Relaxed structures: amorphous B43Si27H16C14 at 1.991 g/cm³

A learned potential made each cell by melting and quenching, and DFT then relaxed it at 0 K.

A cell of the glass, at a fixed density (B48C16H18Si30), relaxed in r2SCAN+rVV10:
112
Lattice="10.9443 0 0 0 10.9443 0 0 0 10.9443" pbc="T T T"
Si 1.989 5.182 0.204
H 9.016 5.539 0.22
B 0.502 6.488 0.339
B 9.682 6.529 0.287
B 0.654 9.33 0.441
B 9.809 9.392 0.39
H 9.194 10.433 0.398
Si 2.061 10.795 0.542
B 0.686 1.498 0.66
Si 4.282 2.264 0.737
H 5.397 7.853 0.701
Si 2 3 0.897
B 9.154 7.966 1.22
Si 5.715 0.295 1.297
B 8.416 2.236 1.429
B 1.093 7.883 1.391
B 6.947 2.992 1.796
B 5.257 3.743 1.838
B 10.539 6.997 1.794
C 5.311 8.015 1.781
H 8.121 8.021 1.8
B 10.602 8.802 1.841
Si 10.08 1.109 1.904
B 0.341 2.758 2.057
H 7.861 5.499 2.074
Si 3.655 9.041 2.216
Si 2.802 5.906 2.291
B 5.956 9.342 2.295
B 7.005 1.449 2.433
B 9.699 3.027 2.514
C 4.497 5.008 2.482
C 2.264 7.81 2.529
Si 5.661 6.44 2.896
C 7.373 5.58 3.056
B 6.121 2.937 3.179
Si 10.493 10.232 3.305
B 4.617 3.825 3.525
Si 1.615 3.422 3.586
C 1.658 5.258 3.646
Si 10.796 6.061 3.58
H 7.972 6.316 3.615
B 7.499 4.08 3.703
C 6.607 9.581 3.658
Si 7.511 0.189 3.886
C 9.02 3.423 3.927
Si 4.754 10.179 4.147
Si 1.533 8.418 4.349
B 3.557 2.674 4.445
B 9.561 4.757 4.608
C 5.298 6.956 4.63
B 1.332 10.565 4.648
B 4.176 1.036 4.748
B 2.459 0.957 4.849
B 5.953 3.555 4.795
B 9.238 2.277 4.893
C 10.839 7.485 4.947
B 9.34 9.922 4.955
H 7.101 4.015 5.099
B 9.376 8.22 5.109
Si 6.545 8.31 5.086
B 10.722 0.039 5.224
B 2.006 2.548 5.329
Si 2.419 5.798 5.28
B 4.24 7.926 5.325
C 2.734 7.614 5.52
C 8.121 7.596 5.629
B 4.902 2.395 5.654
Si 5.4 5.397 5.679
B 8.196 0.548 5.757
C 5.006 9.179 5.829
B 9.87 1.379 6.05
C 9.239 5.177 6.095
B 3.372 3.33 6.189
C 3.724 4.903 6.216
Si 10.79 6.144 6.272
B 8.019 6.226 6.252
B 4.696 0.891 6.448
B 9.538 10.715 6.414
B 1.288 3.609 6.488
H 2.388 7.913 6.525
C 1.298 5.174 6.694
Si 1.541 0.246 6.826
H 9.13 4.334 6.788
C 6.727 5.687 6.983
B 4.931 10.205 7.021
Si 6.659 0.468 7.129
B 3.987 2.146 7.363
Si 0.282 2.165 7.403
B 2.735 5.106 7.402
B 3.458 0.341 7.501
H 6.874 4.778 7.582
H 6.306 6.466 7.638
H 9.529 10.155 7.552
H 7.356 10.011 8.036
H 6.18 8.537 8.3
B 6.138 9.733 8.321
Si 0.061 10.319 8.572
H 10.668 6.513 8.792
Si 6.689 1.961 9.002
Si 4.514 2.902 9.214
Si 3.468 5.084 9.312
H 4.546 6.116 9.401
Si 3.503 0.417 9.542
Si 10.698 1.541 9.67
H 8.221 8.114 9.717
B 10.639 7.113 9.84
H 2.222 7.913 9.914
B 10.714 8.867 9.911
Si 5.781 10.884 9.934
Si 8.529 1.934 10.393
B 9.21 8.031 10.373
B 1.169 7.913 10.492

A cell of the glass, at a fixed density (B48C15H18Si30), relaxed in r2SCAN+rVV10:
111
Lattice="10.9163 0 0 0 10.9163 0 0 0 10.9163" pbc="T T T"
B 5.679 3.183 0.072
Si 8.723 6.275 0.258
B 8.696 9.782 0.396
B 7.239 7.641 0.632
Si 6.091 10.459 0.641
B 4.192 2.455 0.673
B 10.431 7.383 0.659
B 10.202 9.067 0.742
H 6.537 3.613 0.785
Si 9.517 4.055 1.096
Si 0.516 1.216 1.284
Si 0.963 3.466 1.254
H 0.198 6.724 1.389
H 6.362 7.329 1.383
B 8.822 8.206 1.43
Si 8.131 0.515 1.451
Si 2.491 9.154 1.577
H 10.818 9.68 1.564
B 4.119 1.605 2.18
Si 4.463 10.315 2.182
Si 2.336 0.463 2.577
H 5.179 1.475 2.793
B 10.204 1.505 2.874
C 1.767 3.717 2.904
Si 8.898 3.223 3.227
H 9.712 6.5 3.299
B 8.726 1.021 3.381
Si 3.469 3.054 3.409
H 4.452 4.177 3.421
B 2.51 7.932 3.363
Si 8.724 8.785 3.616
Si 0.904 2.157 3.748
B 0.969 8.283 3.738
B 2.032 6.456 3.813
B 1.375 4.914 3.896
Si 3.979 9.123 4.171
B 7.91 10.756 4.18
C 10.543 8.511 4.328
B 10.072 6.975 4.361
H 6.194 3.475 4.718
Si 10.214 4.64 4.671
Si 2.602 10.875 4.937
C 7.665 8.079 5.195
B 3.041 2.145 5.284
B 2.351 5.376 5.313
C 6.838 10.609 5.293
B 1.05 4.266 5.48
Si 5.97 8.878 5.458
B 1.248 2.583 5.623
H 5.251 5.89 5.738
C 9.827 6.163 5.657
B 8.069 9.579 5.784
B 6.125 3.635 5.893
Si 10.856 9.291 6.111
C 1.108 10.736 6.068
Si 3.697 4.164 6.162
B 0.455 1.245 6.285
Si 8.155 6.545 6.283
B 3.488 1.028 6.528
Si 6.378 1.008 6.515
C 5.384 5.09 6.473
C 1.258 5.529 6.486
B 0.148 6.566 6.555
Si 9.439 0.908 6.818
B 6.991 4.859 6.771
C 9.214 9.964 6.791
B 2.297 2.278 6.924
B 7.062 3.12 7.214
B 1.961 0.463 7.343
C 0.392 7.936 7.34
C 4.794 0.739 7.406
C 7.872 1.742 7.361
H 1.467 7.951 7.577
C 2.875 3.542 7.706
Si 5.668 8.578 7.818
B 5.803 5.48 7.997
Si 1.625 4.8 8.14
B 4.478 10.235 8.079
B 9.052 9.324 8.285
C 6.688 4.189 8.421
Si 8.656 7.253 8.504
B 4.62 1.68 8.711
H 0.41 4.105 8.672
B 10.464 8.245 8.703
C 5.673 6.859 8.824
B 7.412 8.889 8.808
B 1.613 1.001 8.931
B 3.699 3.123 8.945
H 7.49 4.362 9.144
Si 7.86 1.14 9.193
H 2.13 5.76 9.154
B 5.434 3.334 9.261
Si 2.812 10.33 9.267
H 4.745 6.77 9.414
H 10.822 5.844 9.594
B 8.29 10.125 9.635
B 3.147 1.575 9.676
B 6.927 7.428 9.774
B 10.325 6.882 9.877
B 10.064 9.765 9.894
Si 0.045 0.648 10.049
Si 5.832 1.386 10.219
H 2.823 7.953 10.182
B 0.304 8.4 10.337
B 4.245 3.98 10.534
B 2.006 8.802 10.505
B 7.105 9.102 10.519
B 2.902 2.946 10.559
H 1.855 3.692 10.734
Si 9.134 2.063 10.841
H 4.089 5.137 10.785

A cell of the glass, at a fixed density (B48C16H18Si30), relaxed in r2SCAN+rVV10:
112
Lattice="10.9443 0 0 0 10.9443 0 0 0 10.9443" pbc="T T T"
H 5.67 5.559 0.132
Si 9.202 10.022 0.244
C 9.262 0.971 0.63
B 10.731 1.614 0.741
B 1.791 2.461 0.998
H 7.711 4.855 1.273
Si 0.697 8.549 1.315
Si 2.917 7.671 1.409
Si 3.799 2.39 1.512
Si 6.454 8.777 1.521
Si 2.851 10.046 1.537
C 8.345 9.112 1.622
H 8.881 1.005 1.667
H 0.34 4.08 1.892
C 0.484 1.861 2.14
C 1.034 3.285 2.177
B 9.282 8.058 2.285
H 4.965 4.594 2.431
B 7.552 4.717 2.444
H 6.894 2.206 2.533
Si 5.581 10.615 2.991
B 4.275 1.228 3.065
H 9.629 3.232 3.087
B 5.909 4.537 3.148
B 8.875 9.577 3.149
Si 10.923 9.894 3.13
B 7.055 3.197 3.177
Si 2.566 3.583 3.223
B 6.133 7.62 3.178
B 0.68 0.878 3.267
B 9.734 6.769 3.276
B 3.529 10.685 3.305
B 6.8 5.98 3.448
B 8.67 3.796 3.493
B 8.605 5.536 3.594
Si 4.09 7.616 3.636
H 10.873 6.601 3.659
B 2.874 1.575 3.967
C 8.956 8.138 4.001
B 7.589 7.368 4.113
H 1.787 5.596 4.298
Si 7.594 10.679 4.269
H 1.322 8.208 4.421
B 4.063 9.506 4.471
C 1.48 1.127 4.638
B 6.03 3.523 4.595
C 2.566 4.889 4.63
C 0.522 8.912 4.697
B 7.735 3.139 4.822
B 5.832 5.226 4.816
Si 6.014 8.858 4.87
Si 4.72 2.1 4.965
B 8.719 4.559 5.135
B 7.526 5.864 5.054
B 10.091 8.056 5.072
Si 4.006 6.006 5.382
Si 8.516 1.491 5.452
Si 1.373 10.375 5.503
B 1.314 2.296 5.756
B 1.998 3.953 5.768
B 6.988 4.379 5.854
B 7.961 7.247 5.993
B 0.377 3.725 6.237
C 9.953 4.584 6.185
B 7.236 0.162 6.361
C 9.52 7.323 6.42
C 6.763 8.132 6.49
Si 3.724 9.934 6.541
Si 5.315 0.685 6.648
Si 3.206 2.715 6.724
B 10.331 6.018 6.696
H 1.376 4.503 6.757
B 9.822 1.434 6.938
B 0.377 2.252 7.231
H 0.405 6.146 7.34
Si 10.631 10.663 7.29
C 1.852 1.589 7.424
Si 7.591 9.494 7.437
B 1.793 10.895 7.402
B 8.268 1.047 7.512
B 4.172 6.806 7.559
Si 9.805 3.428 7.682
B 5.783 7.599 7.672
Si 6.399 4.37 7.822
Si 9.715 8.602 7.823
B 4.306 8.576 7.903
Si 5.751 2.163 8.46
B 5.502 6.033 8.497
C 7.581 1.635 8.74
C 0.978 10.448 8.696
H 1.981 7.825 8.751
H 6.514 9.84 8.783
B 3.161 7.683 8.882
B 5.768 8.816 8.949
Si 8.099 3.554 9.245
B 3.877 6.099 9.242
B 6.509 7.273 9.32
B 0.195 9.29 9.319
H 3.202 5.124 9.406
H 7.697 7.148 9.423
Si 1.756 0.96 9.508
B 4.19 8.997 9.659
H 8.387 9.918 9.949
H 0.551 3.025 10.034
B 5.323 6.367 10.272
Si 3.704 10.854 10.411
B 3.897 7.431 10.522
Si 7.77 1.679 10.593
C 0.892 2.169 10.638
B 5.559 8.149 10.588
Si 5.29 1.71 10.745
C 10.86 9.226 10.804

A cell of the glass, at a fixed density (B50C16H18Si32), relaxed in r2SCAN+rVV10:
116
Lattice="11.1219 0 0 0 11.1219 0 0 0 11.1219" pbc="T T T"
Si 8.069 9.494 0.137
Si 9.497 0.372 0.249
C 4.502 10.586 0.202
B 2.813 7.05 0.343
B 1.534 8.3 0.442
B 0.306 10.96 0.483
C 2.67 1.406 0.601
H 8.011 2.911 0.631
B 9.387 8.046 0.584
H 5.49 10.8 0.663
B 10.672 4.286 0.923
Si 9.565 6.075 1.045
C 3.99 3.954 1.265
B 1.323 9.882 1.359
B 1.744 0.436 1.542
B 2.946 2.705 1.537
B 8.791 2.696 1.508
B 1.505 6.956 1.586
B 0.39 5.696 1.668
Si 3.416 10.068 1.677
B 3.461 7.111 1.855
Si 7.493 10.756 2.071
B 9.008 1.149 2.221
B 9.464 4.233 2.238
B 0.882 8.458 2.171
B 4.587 2.917 2.272
H 6.198 7.746 2.386
Si 10.079 8.041 2.513
B 0.089 4.4 2.644
Si 3.626 5.295 2.574
C 3.594 8.504 2.669
C 2.052 2.743 2.846
B 1.562 1.254 3.048
B 10.162 5.758 2.988
B 2.211 7.941 3.147
B 3.456 2.075 3.21
B 6.163 0.523 3.39
Si 5.066 7.722 3.355
Si 8.538 2.708 3.525
C 1.202 3.693 3.51
Si 4.118 0.234 3.595
B 5.236 2.137 3.569
Si 8.372 9.258 3.663
B 9.605 0.683 3.842
H 7.133 5.715 3.967
B 6.81 1.96 4.304
Si 0.4 0.783 4.604
B 7.239 0.325 4.745
C 8.72 10.821 4.693
C 1.394 4.009 4.929
Si 10.379 6.171 4.947
Si 1.458 7.26 4.908
Si 2.916 5.237 4.953
B 7.091 6.338 4.993
B 7.466 8.082 5.031
B 5.782 7.535 5.239
B 5.708 2.573 5.411
Si 9.922 2.605 5.559
B 0.021 4.343 5.781
B 8.61 6.917 5.813
Si 3.308 11.098 5.8
B 6.832 1.449 6.047
B 4.628 3.546 6.05
Si 1.174 2.514 6.196
C 4.483 5.062 6.243
B 5.759 6.055 6.19
Si 5.731 10.802 6.215
B 6.415 8.86 6.283
Si 9.224 10.313 6.449
Si 0.481 10.374 6.423
B 7.553 5.654 6.548
B 1.09 8.487 6.473
B 8.169 8.521 6.629
H 7.906 4.517 6.678
Si 3.432 2.119 6.838
H 0.16 4.634 6.958
H 0.133 7.961 7.018
Si 8.551 1.39 7.15
B 5.402 7.584 7.071
B 8.248 6.982 7.558
B 3.899 4.823 7.655
H 2.755 4.508 7.833
B 6.558 6.414 7.781
Si 2.295 7.888 7.811
B 6.933 8.167 7.867
Si 3.995 10.655 8.026
C 4.132 7.597 8.057
Si 0.581 0.933 8.192
H 9.071 6.76 8.397
B 3.978 1.423 8.658
H 7.014 10.844 8.891
C 6.102 5.477 8.964
B 3.994 6.431 9.046
C 4.778 4.994 9.069
B 3.689 8.902 9.061
C 1.651 6.895 9.227
Si 9.645 1.688 9.257
H 0.517 4.173 9.308
H 10.81 9.328 9.303
Si 6.688 9.46 9.395
H 7.9 4.527 9.509
H 0.623 6.724 9.543
H 5.662 1.846 9.894
C 4.572 1.995 10.011
C 7.099 5.109 9.992
C 2.79 6.524 10.045
H 2.624 3.895 10.089
B 2.386 8.229 10.084
B 4.776 9.654 10.105
Si 11.007 3.29 10.327
Si 4.053 3.782 10.441
H 7.599 6.015 10.362
Si 1.214 1.342 10.556
H 6.689 4.537 10.83
Si 10.912 9.075 10.78
B 3.936 0.923 10.992

A cell of the glass, at a fixed density (B48C16H18Si30), relaxed in r2SCAN+rVV10:
112
Lattice="10.9443 0 0 0 10.9443 0 0 0 10.9443" pbc="T T T"
B 2.033 8.209 0.265
C 3.552 8.808 0.286
B 6.775 6.582 0.413
C 9.056 8.919 0.428
Si 0.767 0.078 0.635
B 9.428 5.814 0.601
B 7.758 5.165 0.661
Si 3.398 5.539 0.697
B 7.543 8.177 0.726
Si 4.643 2.624 0.893
H 5.682 6.632 0.908
B 9.778 7.516 0.893
B 9.279 10.449 0.866
Si 2.464 1.699 1.021
Si 0.322 4.862 1.016
H 3.968 8.932 1.287
H 6.773 8.888 1.298
B 8.166 6.656 1.522
C 8.814 2.555 1.634
Si 0.764 7.259 1.636
H 4.488 10.852 1.737
Si 7.504 3.792 2.16
B 10.139 3.246 2.285
C 8.755 10.849 2.318
B 8.164 1.343 2.433
Si 1.197 3.081 2.392
B 5.645 2.948 2.688
H 8.148 10.063 2.783
C 4.67 10.846 2.819
H 9.695 10.885 2.906
H 5.365 10.009 2.987
C 6.869 1.722 3.234
Si 2.886 4.646 3.196
H 2.801 9.742 3.18
B 5.386 1.237 3.256
B 9.866 4.421 3.458
H 2.708 0.523 3.561
Si 8.01 6.371 3.553
C 3.365 10.589 3.577
B 0.808 7.007 3.659
C 8.283 4.54 3.754
H 9.227 7.564 3.976
B 4.65 4.017 4.112
B 4.87 2.467 4.305
B 10.86 5.525 4.295
B 1.719 5.704 4.444
H 3.171 7.847 4.454
H 0.529 9.483 4.518
B 10.258 7.153 4.577
H 3.576 10.374 4.631
B 6.311 1.613 4.751
B 2.13 7.387 4.823
B 0.602 8.34 4.855
Si 7.789 3.757 5.437
Si 6.771 6.924 5.465
B 5.764 3.178 5.705
Si 5.141 5.259 5.702
B 0.737 5.042 5.797
B 10.161 6.021 5.908
H 10.056 2.986 6.148
H 0.809 3.901 6.149
B 2.065 6.168 6.148
Si 6.778 0.234 6.187
B 10.544 7.707 6.209
C 9.052 2.612 6.404
B 1.365 7.806 6.374
H 2.215 10.929 6.539
Si 8.972 0.752 6.561
Si 6.832 8.894 6.698
H 2.972 2.851 6.827
Si 8.383 5.678 6.784
B 0.527 6.357 6.988
Si 9.241 8.84 7.249
C 10.043 10.554 7.334
B 5.173 2.858 7.398
Si 3.603 5.74 7.479
C 2.05 10.781 7.618
C 3.583 2.669 7.718
Si 2.195 8.872 7.843
Si 8.562 3.544 7.99
B 0.465 10.78 8.066
Si 6.116 1.181 8.272
B 3.937 3.947 8.617
Si 3.031 1.13 8.666
B 3.608 7.453 8.722
Si 5.576 8.174 8.671
B 8.282 6.145 8.854
B 8.734 7.764 8.94
Si 6.401 3.686 8.956
Si 0.579 6.028 8.967
C 4.725 0.583 9.457
C 9.543 3.64 9.63
B 2.023 7.358 9.592
B 0.179 0.341 9.698
B 7.089 7.339 9.709
H 7.687 9.947 9.705
B 0.115 4.143 9.77
C 7.007 1.916 9.87
B 9.777 6.567 9.856
Si 0.69 9.164 9.856
Si 4.573 9.744 9.936
B 7.083 5.43 9.977
B 1.598 1.394 10.083
B 8.791 5.003 10.145
B 9.844 8.337 10.113
B 8.116 8.898 10.077
Si 1.84 3.454 10.414
B 3.787 4.004 10.432
B 5.594 1.547 10.456
B 3.446 7.339 10.569
Si 8.85 2.146 10.707
C 9.911 0.522 10.778

A cell of the glass, at a fixed density (B48C16H18Si30), relaxed in r2SCAN+rVV10:
112
Lattice="10.9443 0 0 0 10.9443 0 0 0 10.9443" pbc="T T T"
B 4.309 4.39 0.03
B 6.968 5.298 0.196
B 5.044 9.536 0.483
B 5.828 3.968 0.849
H 7.952 5.642 0.79
C 6.192 8.345 0.773
Si 7.314 9.842 0.845
B 5.325 5.619 0.884
Si 0.948 5.817 0.911
Si 5.38 0.565 1.332
Si 2.756 4.349 1.46
H 9.471 2.282 1.82
H 6.085 8.067 1.831
H 2.862 10.242 1.821
Si 2.118 2.149 1.855
C 7.04 0.215 2.1
B 4.024 10.083 2.068
Si 5.589 3.32 2.748
Si 4.458 5.391 2.807
B 8.996 2.246 2.914
Si 0.024 6.81 2.937
Si 4.041 1.516 3.024
B 7.629 1.13 3.184
H 1.294 7.337 3.54
C 4.368 9.376 3.463
B 7.27 2.812 3.602
H 3.833 8.426 3.607
H 5.434 9.206 3.653
Si 1.102 2.068 4.035
B 8.875 3.646 4.041
B 8.973 0.981 4.228
B 10.113 2.344 4.287
H 9.461 10.842 4.338
Si 9.888 5.364 4.397
Si 9.439 8.187 4.374
Si 3.718 10.673 4.711
Si 1.438 0.021 5.018
B 7.374 1.652 4.98
B 7.646 3.4 5.178
Si 4.672 5.536 5.208
B 2.16 3.354 5.361
B 8.996 2.386 5.489
H 6.947 9.754 5.472
C 3.383 4.291 5.741
Si 0.503 4.416 5.828
Si 8.456 6.616 5.884
Si 10.79 9.501 5.928
B 6.167 10.464 6.049
C 6.41 1.075 6.085
B 10.671 2.6 6.061
Si 6.738 4.911 6.117
B 1.405 2.012 6.344
Si 4.572 1.413 6.454
B 2.875 5.567 6.533
B 4.646 10.14 6.728
B 3.368 3.146 6.825
C 4.017 6.597 6.887
C 1.387 5.57 6.989
B 1.023 8.395 7.135
B 0.627 6.852 7.264
Si 3.618 8.449 7.251
Si 9.355 2.651 7.559
Si 6.875 1.629 7.819
C 4.484 0.286 7.942
B 1.633 1.26 7.917
Si 9.674 6.823 7.916
Si 9.866 10.655 7.873
C 8.618 1.084 8.112
B 6.042 4.827 8.104
C 1.941 9.091 8.082
B 4.884 6.069 8.179
H 7.464 9.959 8.284
C 3.166 3.517 8.442
H 7.216 7.149 8.5
B 1.788 10.531 8.6
C 0.448 0.428 8.658
B 3.145 0.636 8.67
Si 9.09 4.686 8.68
Si 1.861 4.889 8.68
H 5.482 9.046 8.674
B 6.246 3.325 8.947
B 7.655 0.008 9.039
B 6.529 6.348 9.049
B 4.539 4.032 9.098
B 2.534 2.217 9.172
B 4.57 8.413 9.153
B 2.847 8.464 9.216
B 9.097 9.465 9.322
B 7.267 4.78 9.393
C 9.339 7.924 9.426
Si 5.574 0.195 9.488
B 0.789 1.733 9.541
C 5.09 6.979 9.486
H 10.835 2.536 9.799
H 10.344 7.952 9.901
Si 0.01 4.598 10.057
H 8.692 7.41 10.145
B 0.915 0.028 10.185
Si 2.392 6.729 10.174
B 2.648 10.716 10.183
B 3.476 1.259 10.275
B 5.334 2.996 10.424
B 4.232 6.028 10.44
B 3.727 9.434 10.424
C 8.408 10.396 10.391
B 7.013 3.551 10.575
C 4.958 1.487 10.683
H 8.999 0.287 10.779
B 1.923 1.349 10.891
H 7.919 2.834 10.884
B 5.908 6.969 10.89
H 0.172 10.343 10.867
